Relaxed structures from a DFT study of the reaction Si2H6(g) → SiH3* + SiH3* (dissociative adsorption) at the two atoms of one dimer (bare Si and bare Si) on otherwise H-covered Si(001)-2×1, with one P atom just under the site

They can include metastable forms and reference structures, such as a clean host or a free molecule. Learned potentials proposed many of the starting structures, and made any amorphous part.

A slab (H52PSi113, net moment 1 μB), relaxed in r2SCAN+rVV10 with the first 64 atoms held:
166
Lattice="15.3748 0 0 0 15.3748 0 0 0 27.5" pbc="T T F"
H 1.922 0.789 6
H 5.766 0.789 6
H 9.609 0.789 6
H 13.453 0.789 6
H 1.922 3.055 6
H 5.766 3.055 6
H 9.609 3.055 6
H 13.453 3.055 6
H 1.922 4.633 6
H 5.766 4.633 6
H 9.609 4.633 6
H 13.453 4.633 6
H 1.922 6.899 6
H 5.766 6.899 6
H 9.609 6.899 6
H 13.453 6.899 6
H 1.922 8.476 6
H 5.766 8.476 6
H 9.609 8.476 6
H 13.453 8.476 6
H 1.922 10.742 6
H 5.766 10.742 6
H 9.609 10.742 6
H 13.453 10.742 6
H 1.922 12.32 6
H 5.766 12.32 6
H 9.609 12.32 6
H 13.453 12.32 6
H 1.922 14.586 6
H 5.766 14.586 6
H 9.609 14.586 6
H 13.453 14.586 6
Si 1.922 1.922 6.968
Si 5.766 1.922 6.968
Si 9.609 1.922 6.968
Si 13.453 1.922 6.968
Si 1.922 5.766 6.968
Si 5.766 5.766 6.968
Si 9.609 5.766 6.968
Si 13.453 5.766 6.968
Si 1.922 9.609 6.968
Si 5.766 9.609 6.968
Si 9.609 9.609 6.968
Si 13.453 9.609 6.968
Si 1.922 13.453 6.968
Si 5.766 13.453 6.968
Si 9.609 13.453 6.968
Si 13.453 13.453 6.968
Si 0 1.922 8.327
Si 3.844 1.922 8.327
Si 7.687 1.922 8.327
Si 11.531 1.922 8.327
Si 0 5.766 8.327
Si 3.844 5.766 8.327
Si 7.687 5.766 8.327
Si 11.531 5.766 8.327
Si 0 9.609 8.327
Si 3.844 9.609 8.327
Si 7.687 9.609 8.327
Si 11.531 9.609 8.327
Si 0 13.453 8.327
Si 3.844 13.453 8.327
Si 7.687 13.453 8.327
Si 11.531 13.453 8.327
Si 7.652 -0.001 9.682
Si 11.562 0 9.686
Si 15.336 0.001 9.687
Si 3.873 3.846 9.682
Si 7.654 3.84 9.671
Si 11.568 3.846 9.685
Si 15.342 3.846 9.687
Si 3.881 7.684 9.687
Si 7.66 7.689 9.678
Si 11.568 7.685 9.686
Si 15.346 7.686 9.687
Si 3.878 11.531 9.686
Si 7.655 11.534 9.682
Si 11.564 11.532 9.687
Si 15.338 11.531 9.687
Si 3.87 15.373 9.682
Si 9.601 3.833 10.945
Si 1.924 3.845 10.963
Si 1.929 7.688 10.964
Si 9.608 7.713 10.957
Si 1.92 11.529 10.957
Si 9.607 11.534 10.955
Si 1.916 15.372 10.959
Si 9.605 15.368 10.957
Si 13.447 0.002 11.135
Si 5.773 3.827 11.111
Si 13.453 3.849 11.134
Si 5.779 7.707 11.124
Si 13.456 7.694 11.13
Si 5.77 11.526 11.125
Si 13.45 11.526 11.136
Si 5.761 15.361 11.118
Si 9.625 5.77 12.238
Si 1.914 1.92 12.274
Si 9.603 1.918 12.265
Si 1.954 5.766 12.281
Si 1.924 9.611 12.279
Si 9.595 9.624 12.285
Si 1.917 13.45 12.275
Si 9.602 13.45 12.276
Si 5.748 1.908 12.51
Si 13.444 1.93 12.539
Si 5.802 5.757 12.492
Si 13.457 5.776 12.533
Si 5.795 9.617 12.541
Si 13.444 9.603 12.548
Si 5.767 13.446 12.528
Si 13.445 13.452 12.535
Si 7.773 1.928 13.739
P 7.838 5.827 13.668
Si 0.107 1.925 13.775
Si 3.728 1.916 13.763
Si 11.401 1.934 13.775
Si 0.129 5.771 13.776
Si 3.785 5.764 13.785
Si 11.409 5.802 13.772
Si 7.813 9.504 13.795
Si 0.112 9.603 13.779
Si 3.751 9.615 13.755
Si 11.404 9.601 13.779
Si 0.106 13.448 13.771
Si 3.733 13.449 13.764
Si 7.794 13.43 13.776
Si 11.41 13.449 13.773
Si 8.357 3.92 14.867
Si 10.595 7.69 14.886
Si 8.392 0.007 14.985
Si 10.8 0.004 14.987
Si 0.733 3.847 14.991
Si 3.144 3.839 14.989
Si 10.766 3.879 14.96
Si 0.763 7.687 14.991
Si 3.168 7.696 14.983
Si 0.721 11.528 14.993
Si 3.131 11.527 14.986
Si 8.389 11.478 14.988
Si 10.799 11.527 14.994
Si 0.716 15.372 14.988
Si 3.125 15.369 14.985
Si 8.191 7.593 15.223
H 7.734 4.108 16.208
H 0.185 -0.001 16.383
H 3.664 0.002 16.378
H 7.855 0.022 16.378
H 11.329 0.012 16.383
H 0.206 3.849 16.388
H 3.678 3.826 16.383
H 11.208 3.886 16.385
H 0.279 7.677 16.401
H 3.698 7.7 16.377
H 13.26 9.228 16.358
H 0.19 11.53 16.388
H 3.67 11.531 16.378
H 7.866 11.516 16.386
H 11.345 11.551 16.383
H 13.103 6.849 16.755
Si 12.941 8.19 17.378
H 9.972 9.44 17.506
Si 10.797 8.484 18.289
H 10.085 7.184 18.372
H 13.963 8.307 18.457
H 10.933 9.031 19.668
